Relaxed surfaces of C7Zr4Al4 (P-3m1)

Miller indices refer to the conventional cell with roughly a = 3.3 Å, c = 19.1 Å. A slab's termination, or an adsorbate's site, needn't be the most stable one. Unless it was free, the lattice is the bulk crystal's, which may come from another functional.

A (0001) slab (4 Al, 7 C and 4 Zr atoms), relaxed in r2SCAN:
15
Lattice="3.3387 0 0 -1.6694 2.8914 0 0 0 32.2767" pbc="T T F"
Al 1.669 0.964 7.598
C 0 1.928 7.799
Al 0 1.928 9.763
C 1.669 0.964 10.66
Zr 0 0 12.069
C 0 1.928 13.409
Zr 1.669 0.964 14.784
C 0 0 16.138
Zr 0 1.928 17.492
C 1.669 0.964 18.868
Zr 0 0 20.208
C 0 1.928 21.617
Al 1.669 0.964 22.514
C 1.669 0.964 24.478
Al 0 1.928 24.679

A (0001) slab with Al2C5Zr4 beyond the crystal's formula (6 Al, 12 C and 8 Zr atoms), relaxed in r2SCAN:
26
Lattice="3.3387 0 0 -1.6694 2.8914 0 0 0 46.8603" pbc="T T F"
Al 0 1.928 7.658
C 1.669 0.964 8.179
Zr 0 0 9.914
C 0 1.928 11.113
Zr 1.669 0.964 12.551
C 0 0 13.874
Zr 0 1.928 15.228
C 1.669 0.964 16.608
Zr 0 0 17.937
C 0 1.928 19.354
Al 1.669 0.964 20.241
C 1.669 0.964 22.185
Al 0 1.928 22.51
Al 1.669 0.964 24.35
C 0 1.928 24.675
Al 0 1.928 26.619
C 1.669 0.964 27.506
Zr 0 0 28.923
C 0 1.928 30.253
Zr 1.669 0.964 31.633
C 0 0 32.986
Zr 0 1.928 34.309
C 1.669 0.964 35.747
Zr 0 0 36.946
C 0 1.928 38.682
Al 1.669 0.964 39.202

A (0001) slab with Al6C4 beyond the crystal's formula (14 Al, 18 C and 8 Zr atoms), relaxed in r2SCAN:
40
Lattice="3.3387 0 0 0 5.7829 0 0 0 40.4829" pbc="T T F"
Al 1.669 2.83 8.552
C 1.669 1.086 9.31
C 0 3.747 9.304
Al 1.669 5.027 9.793
Al 0 1.698 10.084
Al 0 3.848 11.715
C 1.669 4.831 11.882
C 0 1.935 12.04
Al 1.669 0.97 12.207
Al 1.669 4.746 13.932
Al 0 1.989 14.011
C 1.669 0.943 14.601
C 0 3.868 14.735
Zr 0 5.775 16.229
Zr 1.669 2.906 16.269
C 0 1.925 17.49
C 1.669 4.823 17.487
Zr 1.669 0.962 18.907
Zr 0 3.859 18.92
C 0 0 20.241
C 1.669 2.891 20.241
Zr 0 1.924 21.563
Zr 1.669 4.821 21.575
C 1.669 0.959 22.996
C 0 3.858 22.993
Zr 1.669 2.877 24.214
Zr 0 0.008 24.253
C 0 1.915 25.748
C 1.669 4.84 25.882
Al 0 3.794 26.472
Al 1.669 1.037 26.551
Al 1.669 4.813 28.276
C 0 3.848 28.443
C 1.669 0.951 28.601
Al 0 1.935 28.768
Al 0 4.085 30.399
Al 1.669 0.755 30.69
C 0 2.036 31.179
C 1.669 4.697 31.173
Al 1.669 2.953 31.931
